Relaxed crystal structures

SrP2 (P21/c), relaxed in r2SCAN+rVV10:
{"group": "P2_1/c", "cell": {"a": 6.116, "b": 11.853, "c": 7.46, "beta": 126.71}, "sites": [["Sr", "2a", 0, 0, 0], ["Sr", "4e", 0.2892, 0.1668, 0.6853], ["P", "4e", 0.1603, 0.6949, 0.3335], ["P", "4e", 0.2959, 0.6295, 0.9379], ["P", "4e", 0.4315, 0.6004, 0.287]]}
